Relaxed structures from a DFT study of these cases:
- WCl5 adsorbed on Cu2O(100) with 5.6 bridging OH per nm² (a model of copper's native oxide)
- the reaction WCl5 → WCl4* + Cl* (with one of the surface's O pulled off it and onto the W, so that the unit has no bond to the surface) on Cu2O(100) with 5.6 bridging OH per nm² (a model of copper's native oxide)
- the reaction O-H* + WCl5 → O-WCl4* + HCl on Cu2O(100) with 5.6 bridging OH per nm² (a model of copper's native oxide)

They can include metastable forms and reference structures, such as a clean host or a free molecule. Learned potentials proposed many of the starting structures, and made any amorphous part.

A slab (Cl5Cu64H16O40W, net moment 1 μB), relaxed in r2SCAN+rVV10 with the first 56 atoms held:
126
Lattice="11.9648 0 0 0 11.9648 0 0 0 30" pbc="T T F"
H 2.984 0.804 6.008
H 8.967 0.816 6.012
H 5.975 3.802 6.002
H 11.955 3.81 6.005
H 2.991 6.791 6.003
H 8.97 6.787 6
H -0.001 9.783 6.015
H 5.982 9.79 6.003
O 5.976 2.989 6.521
O 11.957 2.994 6.521
O 2.989 5.976 6.522
O 8.971 5.975 6.521
O 5.98 8.975 6.521
O 11.962 8.967 6.53
O 2.984 11.954 6.526
O 8.966 11.963 6.525
Cu 1.565 0.014 7.71
Cu 4.402 0.014 7.711
Cu 7.549 0.019 7.712
Cu 10.384 0.017 7.71
Cu 1.411 3.013 7.706
Cu 4.558 3.011 7.706
Cu 7.394 3.013 7.707
Cu 10.54 3.014 7.707
Cu 1.57 6.001 7.706
Cu 4.406 5.999 7.708
Cu 7.552 5.999 7.706
Cu 10.388 6.001 7.708
Cu 1.416 8.988 7.714
Cu 4.563 8.997 7.706
Cu 7.397 8.995 7.708
Cu 10.542 8.988 7.713
O 5.975 0.001 8.656
O 2.984 2.988 8.651
O 8.967 2.99 8.653
O 5.98 5.982 8.652
O 11.962 5.983 8.652
O 2.992 8.972 8.655
O 8.968 8.971 8.656
O 11.957 11.963 8.655
Cu 2.983 1.487 9.714
Cu 5.978 1.505 9.71
Cu 8.969 1.488 9.714
Cu 11.958 1.503 9.708
Cu 2.985 4.491 9.708
Cu 5.98 4.481 9.716
Cu 8.97 4.493 9.71
Cu 11.96 4.482 9.714
Cu 2.989 7.469 9.715
Cu 5.978 7.486 9.708
Cu 8.969 7.469 9.718
Cu 11.961 7.485 9.71
Cu 2.986 10.476 9.71
Cu 5.977 10.464 9.718
Cu 8.969 10.476 9.71
Cu 11.958 10.46 9.715
O 6.029 2.992 10.783
O 11.933 2.991 10.79
O 2.938 5.977 10.784
O 8.96 5.978 10.796
O 6.029 8.968 10.782
O 11.932 8.968 10.794
O 2.966 11.962 10.792
O 8.97 11.962 10.792
Cu 1.476 2.915 11.838
Cu 4.523 2.917 11.827
Cu 1.425 5.977 11.833
Cu 1.477 9.038 11.841
Cu 4.524 9.037 11.827
Cu 7.492 2.991 11.892
Cu 10.458 2.99 11.888
Cu 4.424 5.976 11.865
Cu 7.45 5.976 11.852
Cu 10.432 5.976 11.896
Cu 7.492 8.962 11.892
Cu 10.457 8.962 11.891
Cu 1.472 11.958 11.867
Cu 4.467 11.959 11.855
Cu 7.485 11.959 11.874
Cu 10.444 11.959 11.888
O 3.007 2.825 12.851
O 5.938 5.977 12.895
O 3.009 9.127 12.852
O 5.972 11.959 12.911
O 11.947 11.958 12.944
O 8.975 2.981 12.971
O 11.931 5.977 12.961
O 8.974 8.969 12.973
Cu 2.942 4.448 13.7
Cu 2.942 7.505 13.702
Cu 2.889 1.362 13.95
Cu 8.936 1.425 13.933
Cu 5.898 1.52 13.914
Cu 11.962 1.539 13.927
Cu 5.885 4.402 13.861
Cu 11.867 4.395 13.903
Cu 8.873 4.534 13.933
Cu 8.873 7.416 13.935
Cu 5.885 7.552 13.861
Cu 11.867 7.558 13.904
Cu 5.899 10.434 13.915
Cu 11.962 10.413 13.928
Cu 8.936 10.526 13.933
Cu 2.889 10.591 13.95
H 1.613 5.976 14.787
O 2.593 5.976 14.758
O 5.915 2.967 15.021
O 5.915 8.987 15.02
O 11.858 2.971 15.062
O 8.869 5.975 15.066
O 11.859 8.981 15.064
O 8.803 11.958 15.073
O 2.661 11.959 15.159
H 5.16 3.03 15.629
H 5.16 8.924 15.628
H 0.635 3.04 15.684
H 8.125 5.974 15.681
H 0.637 8.912 15.685
H 9.485 11.958 15.755
H 3.311 11.959 15.872
Cl 5.24 5.978 16.189
Cl 2.982 3.562 16.654
Cl 2.985 8.392 16.65
Cl 0.656 5.978 16.893
W 3.003 5.977 16.892
Cl 3.307 5.981 19.117

A slab (Cl5Cu64H16O40W, net moment 1 μB), relaxed in r2SCAN+rVV10 with the first 56 atoms held:
126
Lattice="11.9648 0 0 0 11.9648 0 0 0 30" pbc="T T F"
H 2.984 0.804 6.008
H 8.967 0.816 6.012
H 5.975 3.802 6.002
H 11.955 3.81 6.005
H 2.991 6.791 6.003
H 8.97 6.787 6
H -0.001 9.783 6.015
H 5.982 9.79 6.003
O 5.976 2.989 6.521
O 11.957 2.994 6.521
O 2.989 5.976 6.522
O 8.971 5.975 6.521
O 5.98 8.975 6.521
O 11.962 8.967 6.53
O 2.984 11.954 6.526
O 8.966 11.963 6.525
Cu 1.565 0.014 7.71
Cu 4.402 0.014 7.711
Cu 7.549 0.019 7.712
Cu 10.384 0.017 7.71
Cu 1.411 3.013 7.706
Cu 4.558 3.011 7.706
Cu 7.394 3.013 7.707
Cu 10.54 3.014 7.707
Cu 1.57 6.001 7.706
Cu 4.406 5.999 7.708
Cu 7.552 5.999 7.706
Cu 10.388 6.001 7.708
Cu 1.416 8.988 7.714
Cu 4.563 8.997 7.706
Cu 7.397 8.995 7.708
Cu 10.542 8.988 7.713
O 5.975 0.001 8.656
O 2.984 2.988 8.651
O 8.967 2.99 8.653
O 5.98 5.982 8.652
O 11.962 5.983 8.652
O 2.992 8.972 8.655
O 8.968 8.971 8.656
O 11.957 11.963 8.655
Cu 2.983 1.487 9.714
Cu 5.978 1.505 9.71
Cu 8.969 1.488 9.714
Cu 11.958 1.503 9.708
Cu 2.985 4.491 9.708
Cu 5.98 4.481 9.716
Cu 8.97 4.493 9.71
Cu 11.96 4.482 9.714
Cu 2.989 7.469 9.715
Cu 5.978 7.486 9.708
Cu 8.969 7.469 9.718
Cu 11.961 7.485 9.71
Cu 2.986 10.476 9.71
Cu 5.977 10.464 9.718
Cu 8.969 10.476 9.71
Cu 11.958 10.46 9.715
O 0.001 2.99 10.787
O 5.951 2.987 10.788
O 2.951 5.978 10.779
O 8.97 5.978 10.783
O 6.086 8.974 10.806
O 11.889 8.973 10.801
O 3.002 11.962 10.786
O 8.98 11.959 10.788
Cu 1.503 0.026 11.846
Cu 10.496 0.008 11.825
Cu 10.461 3.014 11.848
Cu 7.421 5.929 11.774
Cu 4.456 5.953 11.824
Cu 10.507 5.974 11.793
Cu 1.463 8.984 11.821
Cu 4.546 8.976 11.816
Cu 7.506 0.03 11.877
Cu 4.496 0.052 11.854
Cu 1.48 3.011 11.88
Cu 4.47 3.004 11.88
Cu 7.449 2.997 11.853
Cu 1.472 6.009 11.864
Cu 7.563 8.891 11.924
Cu 10.42 8.899 11.934
O 3.01 9.005 12.827
O 0.01 0.055 12.908
O 5.999 0.083 12.921
O 2.976 3.017 12.948
O 8.952 3.017 12.901
O 5.955 5.948 12.873
O 11.945 6.066 12.926
O 8.986 8.758 13.108
Cu 8.971 4.736 13.595
Cu 9.166 1.459 13.842
Cu 2.981 7.454 13.83
Cu 9.361 10.465 13.797
Cu 2.939 10.553 13.824
Cu 2.879 1.458 13.897
Cu 6.024 1.603 13.933
Cu 11.943 1.617 13.884
Cu 5.958 4.406 13.881
Cu 11.938 4.514 13.904
Cu 2.967 4.576 13.906
Cu 5.641 7.457 13.895
Cu 0.221 7.593 13.918
Cu 0.127 10.468 13.884
Cu 5.664 10.564 13.93
H 9.09 7.206 13.98
O 8.936 6.369 14.482
Cu 7.532 8.993 14.484
O 9.539 11.958 14.89
O 0.028 3.058 15.018
O 2.906 6.04 15.012
O 5.567 9.024 14.971
O 0.426 9.058 15.017
O 2.734 11.961 15.001
O 5.936 3.01 15.087
H 11.238 3.105 15.626
H 3.379 0.016 15.717
H 6.72 3.111 15.651
H 3.626 6.029 15.656
H 8.996 11.886 15.683
H 11.764 8.984 15.751
H 5.503 8.949 15.93
Cl 8.931 3.835 16.287
Cl 6.458 6.188 16.266
Cl 11.219 6.319 16.447
W 8.873 6.256 16.473
Cl 8.761 8.693 16.466
Cl 8.731 6.184 18.752

A slab (Cl5Cu64H16O40W, net moment 1 μB), relaxed in r2SCAN+rVV10 with the first 56 atoms held:
126
Lattice="11.9648 0 0 0 11.9648 0 0 0 30" pbc="T T F"
H 2.984 0.804 6.008
H 8.967 0.816 6.012
H 5.975 3.802 6.002
H 11.955 3.81 6.005
H 2.991 6.791 6.003
H 8.97 6.787 6
H -0.001 9.783 6.015
H 5.982 9.79 6.003
O 5.976 2.989 6.521
O 11.957 2.994 6.521
O 2.989 5.976 6.522
O 8.971 5.975 6.521
O 5.98 8.975 6.521
O 11.962 8.967 6.53
O 2.984 11.954 6.526
O 8.966 11.963 6.525
Cu 1.565 0.014 7.71
Cu 4.402 0.014 7.711
Cu 7.549 0.019 7.712
Cu 10.384 0.017 7.71
Cu 1.411 3.013 7.706
Cu 4.558 3.011 7.706
Cu 7.394 3.013 7.707
Cu 10.54 3.014 7.707
Cu 1.57 6.001 7.706
Cu 4.406 5.999 7.708
Cu 7.552 5.999 7.706
Cu 10.388 6.001 7.708
Cu 1.416 8.988 7.714
Cu 4.563 8.997 7.706
Cu 7.397 8.995 7.708
Cu 10.542 8.988 7.713
O 5.975 0.001 8.656
O 2.984 2.988 8.651
O 8.967 2.99 8.653
O 5.98 5.982 8.652
O 11.962 5.983 8.652
O 2.992 8.972 8.655
O 8.968 8.971 8.656
O 11.957 11.963 8.655
Cu 2.983 1.487 9.714
Cu 5.978 1.505 9.71
Cu 8.969 1.488 9.714
Cu 11.958 1.503 9.708
Cu 2.985 4.491 9.708
Cu 5.98 4.481 9.716
Cu 8.97 4.493 9.71
Cu 11.96 4.482 9.714
Cu 2.989 7.469 9.715
Cu 5.978 7.486 9.708
Cu 8.969 7.469 9.718
Cu 11.961 7.485 9.71
Cu 2.986 10.476 9.71
Cu 5.977 10.464 9.718
Cu 8.969 10.476 9.71
Cu 11.958 10.46 9.715
O 9.036 0 10.794
O 5.99 2.991 10.794
O 11.942 2.986 10.781
O 2.949 5.975 10.781
O 8.952 5.975 10.79
O 0.071 8.973 10.807
O 5.903 8.973 10.782
O 2.969 11.96 10.791
Cu 4.503 0.026 11.803
Cu 7.513 0.036 11.828
Cu 1.473 2.994 11.842
Cu 4.476 3.012 11.847
Cu 1.404 6.003 11.789
Cu 4.483 5.951 11.794
Cu 7.432 8.98 11.797
Cu 10.476 8.971 11.794
Cu 7.481 3.001 11.877
Cu 10.47 2.997 11.875
Cu 7.451 5.986 11.853
Cu 10.442 6.027 11.863
Cu 1.577 8.898 11.887
Cu 4.433 8.88 11.894
Cu 1.522 11.863 11.921
Cu 10.513 11.905 11.903
O 8.95 8.996 12.825
O 5.997 0.077 12.868
O 2.966 3.002 12.899
O 8.984 2.996 12.942
O 5.94 6.024 12.9
O 11.932 6.128 12.927
O 0.036 11.785 13.004
O 3.008 8.753 13.053
Cu 2.895 4.717 13.608
Cu 3.161 1.433 13.829
Cu 0.007 4.495 13.804
Cu 8.869 7.44 13.824
Cu 3.377 10.454 13.759
Cu 6.094 10.482 13.838
Cu 8.836 10.544 13.823
Cu 0.08 1.439 13.858
Cu 8.857 1.445 13.9
Cu 5.946 1.622 13.872
Cu 5.941 4.485 13.894
Cu 8.931 4.554 13.899
Cu 6.172 7.562 13.875
H 3.043 7.173 13.988
Cu 11.501 7.59 13.99
Cu 11.523 10.336 14.028
Cu 1.555 8.975 14.432
O 2.798 6.36 14.487
O 0.013 2.966 14.849
O 6.392 9.049 14.942
O 3.551 11.931 14.875
O 5.986 3.048 15.028
O 8.787 6.015 14.996
O 8.642 11.956 14.998
O 10.945 8.973 15.141
H 0.738 3.059 15.488
H 5.218 3.099 15.619
H 9.478 6.042 15.67
H 5.811 8.966 15.711
H 3.005 11.844 15.665
H 9.263 11.935 15.735
H 11.405 8.898 15.99
Cl 0.279 5.98 16.214
Cl 2.943 3.866 16.275
W 2.659 6.269 16.49
Cl 4.992 6.59 16.504
Cl 2.231 8.701 16.541
Cl 2.511 6.174 18.769

A slab (Cl5Cu64H16O40W, net moment 1 μB), relaxed in r2SCAN+rVV10 with the first 56 atoms held:
126
Lattice="11.9648 0 0 0 11.9648 0 0 0 30" pbc="T T F"
H 2.984 0.804 6.008
H 8.967 0.816 6.012
H 5.975 3.802 6.002
H 11.955 3.81 6.005
H 2.991 6.791 6.003
H 8.97 6.787 6
H -0.001 9.783 6.015
H 5.982 9.79 6.003
O 5.976 2.989 6.521
O 11.957 2.994 6.521
O 2.989 5.976 6.522
O 8.971 5.975 6.521
O 5.98 8.975 6.521
O 11.962 8.967 6.53
O 2.984 11.954 6.526
O 8.966 11.963 6.525
Cu 1.565 0.014 7.71
Cu 4.402 0.014 7.711
Cu 7.549 0.019 7.712
Cu 10.384 0.017 7.71
Cu 1.411 3.013 7.706
Cu 4.558 3.011 7.706
Cu 7.394 3.013 7.707
Cu 10.54 3.014 7.707
Cu 1.57 6.001 7.706
Cu 4.406 5.999 7.708
Cu 7.552 5.999 7.706
Cu 10.388 6.001 7.708
Cu 1.416 8.988 7.714
Cu 4.563 8.997 7.706
Cu 7.397 8.995 7.708
Cu 10.542 8.988 7.713
O 5.975 0.001 8.656
O 2.984 2.988 8.651
O 8.967 2.99 8.653
O 5.98 5.982 8.652
O 11.962 5.983 8.652
O 2.992 8.972 8.655
O 8.968 8.971 8.656
O 11.957 11.963 8.655
Cu 2.983 1.487 9.714
Cu 5.978 1.505 9.71
Cu 8.969 1.488 9.714
Cu 11.958 1.503 9.708
Cu 2.985 4.491 9.708
Cu 5.98 4.481 9.716
Cu 8.97 4.493 9.71
Cu 11.96 4.482 9.714
Cu 2.989 7.469 9.715
Cu 5.978 7.486 9.708
Cu 8.969 7.469 9.718
Cu 11.961 7.485 9.71
Cu 2.986 10.476 9.71
Cu 5.977 10.464 9.718
Cu 8.969 10.476 9.71
Cu 11.958 10.46 9.715
O 6.01 2.99 10.792
O 11.929 2.99 10.786
O 2.94 5.978 10.784
O 8.989 5.979 10.796
O 0.022 8.97 10.793
O 6.01 8.971 10.788
O 2.945 11.959 10.785
O 8.976 11.961 10.79
Cu 4.443 0.041 11.842
Cu 7.47 0.054 11.837
Cu 4.498 2.967 11.837
Cu 4.439 5.93 11.841
Cu 7.478 5.926 11.843
Cu 7.512 8.949 11.848
Cu 1.459 2.965 11.853
Cu 7.486 3.004 11.893
Cu 10.464 3.012 11.894
Cu 1.469 5.976 11.887
Cu 10.461 5.98 11.897
Cu 10.506 8.948 11.877
Cu 1.523 8.961 11.859
Cu 4.534 8.966 11.883
Cu 1.467 11.946 11.878
Cu 10.45 11.948 11.882
O 5.959 0.117 12.873
O 2.983 2.934 12.874
O 5.954 5.87 12.87
O 9.003 8.931 12.93
O 3.025 8.959 12.917
O 8.979 3.03 12.971
O 11.95 5.966 12.971
O 11.941 11.947 12.95
Cu 6.005 7.485 13.746
Cu 5.983 10.483 13.764
Cu 2.971 1.417 13.899
Cu 8.922 1.465 13.912
Cu 11.943 1.542 13.912
Cu 5.898 1.599 13.948
Cu 5.91 4.375 13.937
Cu 11.957 4.402 13.924
Cu 3.002 4.465 13.871
Cu 3.024 7.37 13.866
Cu 8.946 7.382 13.916
Cu 0.071 7.521 13.932
Cu 0.065 10.393 13.914
Cu 2.986 10.538 13.879
Cu 8.95 10.509 13.861
Cu 8.866 4.562 13.968
O 6.268 8.986 14.877
O 2.86 0 15.044
O 2.939 5.902 14.988
H 7.241 9.015 14.994
O 8.715 11.95 14.967
O 5.72 2.99 15.135
O 11.865 2.967 15.07
O 8.89 5.992 15.109
O 0.054 8.964 15.064
H 3.676 5.942 15.62
H 0.633 2.963 15.698
H 8.115 6.07 15.688
H 0.807 8.97 15.669
H 3.587 11.91 15.689
H 6.382 2.982 15.836
H 9.22 11.908 15.786
Cl 3.503 8.85 16.189
Cl 5.848 6.52 16.643
Cl 5.572 11.301 16.841
W 5.711 8.928 16.979
Cl 8.058 9.027 17.128
Cl 5.333 8.778 19.186

A slab (Cl5Cu64H16O40W, net moment 1 μB), relaxed in r2SCAN+rVV10 with the first 56 atoms held:
126
Lattice="11.9648 0 0 0 11.9648 0 0 0 30" pbc="T T F"
H 2.984 0.804 6.008
H 8.967 0.816 6.012
H 5.975 3.802 6.002
H 11.955 3.81 6.005
H 2.991 6.791 6.003
H 8.97 6.787 6
H -0.001 9.783 6.015
H 5.982 9.79 6.003
O 5.976 2.989 6.521
O 11.957 2.994 6.521
O 2.989 5.976 6.522
O 8.971 5.975 6.521
O 5.98 8.975 6.521
O 11.962 8.967 6.53
O 2.984 11.954 6.526
O 8.966 11.963 6.525
Cu 1.565 0.014 7.71
Cu 4.402 0.014 7.711
Cu 7.549 0.019 7.712
Cu 10.384 0.017 7.71
Cu 1.411 3.013 7.706
Cu 4.558 3.011 7.706
Cu 7.394 3.013 7.707
Cu 10.54 3.014 7.707
Cu 1.57 6.001 7.706
Cu 4.406 5.999 7.708
Cu 7.552 5.999 7.706
Cu 10.388 6.001 7.708
Cu 1.416 8.988 7.714
Cu 4.563 8.997 7.706
Cu 7.397 8.995 7.708
Cu 10.542 8.988 7.713
O 5.975 0.001 8.656
O 2.984 2.988 8.651
O 8.967 2.99 8.653
O 5.98 5.982 8.652
O 11.962 5.983 8.652
O 2.992 8.972 8.655
O 8.968 8.971 8.656
O 11.957 11.963 8.655
Cu 2.983 1.487 9.714
Cu 5.978 1.505 9.71
Cu 8.969 1.488 9.714
Cu 11.958 1.503 9.708
Cu 2.985 4.491 9.708
Cu 5.98 4.481 9.716
Cu 8.97 4.493 9.71
Cu 11.96 4.482 9.714
Cu 2.989 7.469 9.715
Cu 5.978 7.486 9.708
Cu 8.969 7.469 9.718
Cu 11.961 7.485 9.71
Cu 2.986 10.476 9.71
Cu 5.977 10.464 9.718
Cu 8.969 10.476 9.71
Cu 11.958 10.46 9.715
O 5.952 2.991 10.787
O 11.935 2.99 10.789
O 3.024 5.977 10.786
O 8.986 5.978 10.793
O 5.952 8.969 10.788
O 11.951 8.97 10.795
O 2.957 11.961 10.788
O 9.014 11.962 10.787
Cu 4.461 0.004 11.841
Cu 7.507 0.007 11.831
Cu 10.476 -0.001 11.903
Cu 1.455 2.991 11.869
Cu 4.457 2.995 11.863
Cu 7.432 2.986 11.875
Cu 10.438 2.969 11.855
Cu 1.533 5.977 11.853
Cu 4.522 5.986 11.857
Cu 7.523 5.984 11.908
Cu 10.478 5.977 11.87
Cu 1.471 8.968 11.879
Cu 4.469 8.958 11.877
Cu 7.436 8.976 11.868
Cu 10.449 8.995 11.854
Cu 1.485 11.963 11.887
O 5.99 0.01 12.856
O 2.955 2.985 12.924
O 8.94 2.967 12.918
O 0.035 5.98 12.908
O 6.009 5.977 12.932
O 2.97 8.978 12.94
O 8.945 9.008 12.909
O 0.007 0.004 12.975
Cu 9.047 4.56 13.828
Cu 9.047 7.409 13.806
Cu 2.944 1.429 13.894
Cu 8.874 1.426 13.912
Cu 5.892 1.531 13.869
Cu 11.899 1.564 13.929
Cu 5.852 4.38 13.868
Cu 11.932 4.427 13.88
Cu 2.991 4.545 13.889
Cu 3.006 7.417 13.9
Cu 5.89 7.541 13.926
Cu 11.937 7.539 13.87
Cu 11.91 10.406 13.923
Cu 2.95 10.542 13.899
Cu 5.912 10.452 13.865
Cu 8.877 10.547 13.907
O 5.672 2.935 15.013
O 11.71 3.017 15.033
O 2.936 5.978 15.04
O 9.274 5.996 15.048
O 5.718 9.041 15.001
O 11.727 8.951 15.024
O 2.852 0.005 15.06
O 8.691 0.002 15.062
H 10.221 5.994 15.302
H 3.687 5.97 15.65
H 3.596 0.009 15.675
H 6.373 3.008 15.683
H 6.402 8.99 15.689
H 9.346 0.001 15.771
H 0.338 3.047 15.792
H 0.36 8.921 15.779
Cl 6.177 6.053 16.133
Cl 8.424 3.672 16.711
Cl 8.489 8.336 16.731
W 8.404 6.006 17.053
Cl 10.703 5.986 17.599
Cl 7.668 5.971 19.179

A slab (Cl5Cu64H16O40W, net moment 2.7 μB), relaxed in r2SCAN+rVV10 with the first 56 atoms held:
126
Lattice="11.9648 0 0 0 11.9648 0 0 0 30" pbc="T T F"
H 2.984 0.804 6.008
H 8.967 0.816 6.012
H 5.975 3.802 6.002
H 11.955 3.81 6.005
H 2.991 6.791 6.003
H 8.97 6.787 6
H -0.001 9.783 6.015
H 5.982 9.79 6.003
O 5.976 2.989 6.521
O 11.957 2.994 6.521
O 2.989 5.976 6.522
O 8.971 5.975 6.521
O 5.98 8.975 6.521
O 11.962 8.967 6.53
O 2.984 11.954 6.526
O 8.966 11.963 6.525
Cu 1.565 0.014 7.71
Cu 4.402 0.014 7.711
Cu 7.549 0.019 7.712
Cu 10.384 0.017 7.71
Cu 1.411 3.013 7.706
Cu 4.558 3.011 7.706
Cu 7.394 3.013 7.707
Cu 10.54 3.014 7.707
Cu 1.57 6.001 7.706
Cu 4.406 5.999 7.708
Cu 7.552 5.999 7.706
Cu 10.388 6.001 7.708
Cu 1.416 8.988 7.714
Cu 4.563 8.997 7.706
Cu 7.397 8.995 7.708
Cu 10.542 8.988 7.713
O 5.975 0.001 8.656
O 2.984 2.988 8.651
O 8.967 2.99 8.653
O 5.98 5.982 8.652
O 11.962 5.983 8.652
O 2.992 8.972 8.655
O 8.968 8.971 8.656
O 11.957 11.963 8.655
Cu 2.983 1.487 9.714
Cu 5.978 1.505 9.71
Cu 8.969 1.488 9.714
Cu 11.958 1.503 9.708
Cu 2.985 4.491 9.708
Cu 5.98 4.481 9.716
Cu 8.97 4.493 9.71
Cu 11.96 4.482 9.714
Cu 2.989 7.469 9.715
Cu 5.978 7.486 9.708
Cu 8.969 7.469 9.718
Cu 11.961 7.485 9.71
Cu 2.986 10.476 9.71
Cu 5.977 10.464 9.718
Cu 8.969 10.476 9.71
Cu 11.958 10.46 9.715
O 6.006 2.992 10.791
O 11.922 2.99 10.783
O 2.997 5.977 10.786
O 8.951 5.978 10.794
O 5.989 8.97 10.787
O 11.935 8.969 10.792
O 2.958 11.961 10.794
O 9.006 11.961 10.787
Cu 4.467 0.028 11.849
Cu 7.509 0.036 11.846
Cu 1.456 2.928 11.839
Cu 4.496 2.94 11.836
Cu 1.481 5.978 11.827
Cu 4.478 9.022 11.831
Cu 7.479 2.988 11.892
Cu 10.454 2.988 11.883
Cu 4.494 5.945 11.851
Cu 7.463 5.94 11.873
Cu 10.439 5.975 11.869
Cu 1.47 9.016 11.853
Cu 7.472 8.966 11.87
Cu 10.455 8.96 11.88
Cu 1.474 11.948 11.886
Cu 10.468 11.947 11.9
O 5.996 0.098 12.874
O 2.976 2.849 12.861
O 5.972 5.894 12.941
O 11.954 5.967 12.901
O 8.961 8.965 12.946
O 2.984 9.092 12.889
O 8.973 2.984 12.966
O 11.954 11.941 12.978
Cu 2.941 4.427 13.776
Cu 2.933 7.496 13.784
Cu 5.914 10.506 13.823
Cu 2.914 1.377 13.941
Cu 8.939 1.424 13.923
Cu 11.927 1.55 13.919
Cu 5.877 1.583 13.932
Cu 11.952 4.415 13.88
Cu 8.888 4.54 13.925
Cu 8.842 7.412 13.909
Cu 0.006 7.514 13.886
Cu 5.916 7.477 13.86
Cu 11.95 10.374 13.934
Cu 8.904 10.525 13.906
Cu 2.912 10.595 13.939
Cu 5.828 4.371 13.952
O 2.981 5.954 14.74
O 5.736 9.01 14.826
O 8.691 5.977 15.049
O 2.725 0.014 15.148
O 5.625 2.958 15.117
O 11.835 2.999 15.053
O 11.863 8.924 15.058
O 8.785 11.954 15.06
H 0.593 3.005 15.694
H 2.642 5.938 15.659
H 0.632 8.9 15.693
H 9.475 11.931 15.734
H 6.262 2.983 15.841
H 9.337 6.005 15.763
H 6.033 9.047 15.756
H 3.411 11.941 15.826
Cl 2.86 9.078 16.678
Cl 5.547 6.118 16.831
Cl 2.335 6.01 17.715
W 4.15 7.585 17.851
Cl 5.912 9.19 17.906
Cl 4.017 7.568 20.081

A slab (Cu64H16O40), relaxed in r2SCAN+rVV10 with the first 56 atoms held:
120
Lattice="11.9648 0 0 0 11.9648 0 0 0 30" pbc="T T F"
H 2.984 0.804 6.008
H 8.967 0.816 6.012
H 5.975 3.802 6.002
H 11.955 3.81 6.005
H 2.991 6.791 6.003
H 8.97 6.787 6
H -0.001 9.783 6.015
H 5.982 9.79 6.003
O 5.976 2.989 6.521
O 11.957 2.994 6.521
O 2.989 5.976 6.522
O 8.971 5.975 6.521
O 5.98 8.975 6.521
O 11.962 8.967 6.53
O 2.984 11.954 6.526
O 8.966 11.963 6.525
Cu 1.565 0.014 7.71
Cu 4.402 0.014 7.711
Cu 7.549 0.019 7.712
Cu 10.384 0.017 7.71
Cu 1.411 3.013 7.706
Cu 4.558 3.011 7.706
Cu 7.394 3.013 7.707
Cu 10.54 3.014 7.707
Cu 1.57 6.001 7.706
Cu 4.406 5.999 7.708
Cu 7.552 5.999 7.706
Cu 10.388 6.001 7.708
Cu 1.416 8.988 7.714
Cu 4.563 8.997 7.706
Cu 7.397 8.995 7.708
Cu 10.542 8.988 7.713
O 5.975 0.001 8.656
O 2.984 2.988 8.651
O 8.967 2.99 8.653
O 5.98 5.982 8.652
O 11.962 5.983 8.652
O 2.992 8.972 8.655
O 8.968 8.971 8.656
O 11.957 11.963 8.655
Cu 2.983 1.487 9.714
Cu 5.978 1.505 9.71
Cu 8.969 1.488 9.714
Cu 11.958 1.503 9.708
Cu 2.985 4.491 9.708
Cu 5.98 4.481 9.716
Cu 8.97 4.493 9.71
Cu 11.96 4.482 9.714
Cu 2.989 7.469 9.715
Cu 5.978 7.486 9.708
Cu 8.969 7.469 9.718
Cu 11.961 7.485 9.71
Cu 2.986 10.476 9.71
Cu 5.977 10.464 9.718
Cu 8.969 10.476 9.71
Cu 11.958 10.46 9.715
O 0.002 2.99 10.787
O 5.982 2.991 10.792
O 2.994 5.977 10.789
O 8.977 5.977 10.794
O 5.974 8.971 10.792
O 11.954 8.97 10.792
O 2.982 11.962 10.79
O 8.967 11.962 10.789
Cu 4.474 0.006 11.864
Cu 1.493 2.987 11.861
Cu 4.492 2.991 11.867
Cu 7.476 2.987 11.861
Cu 10.477 2.974 11.863
Cu 1.51 5.98 11.872
Cu 4.49 5.977 11.861
Cu 7.495 5.985 11.879
Cu 10.478 5.978 11.857
Cu 1.476 8.964 11.871
Cu 4.474 8.965 11.857
Cu 7.454 8.961 11.881
Cu 10.461 8.971 11.865
Cu 1.493 11.954 11.867
Cu 7.476 11.956 11.86
Cu 10.457 11.952 11.864
O 5.977 0.009 12.925
O 2.991 2.988 12.924
O 8.975 2.968 12.926
O 0.008 5.988 12.929
O 5.99 5.992 12.931
O 2.978 8.961 12.928
O 8.96 8.952 12.932
O 11.955 11.949 12.923
Cu 2.981 1.417 13.869
Cu 8.941 1.398 13.88
Cu 0.01 1.558 13.863
Cu 6.016 1.577 13.88
Cu 6.003 4.413 13.868
Cu 11.962 4.414 13.873
Cu 9.022 4.543 13.87
Cu 3.003 4.557 13.873
Cu 3.017 7.396 13.887
Cu 9.017 7.38 13.88
Cu 5.952 7.566 13.877
Cu 11.96 7.551 13.89
Cu 0.007 10.384 13.878
Cu 5.933 10.4 13.87
Cu 2.993 10.532 13.878
Cu 8.958 10.529 13.87
O 0.053 2.982 15.035
O 2.948 11.96 15.045
O 6.002 2.999 15.061
O 2.981 5.972 15.058
O 9.029 5.956 15.065
O 0.062 8.97 15.065
O 5.935 8.988 15.064
O 8.966 11.943 15.064
H 9.869 5.955 15.542
H 5.095 8.98 15.54
H 3.736 0.022 15.6
H 6.829 3.026 15.558
H 11.237 2.955 15.6
H 3.778 5.94 15.601
H 11.244 8.998 15.628
H 8.145 11.914 15.571
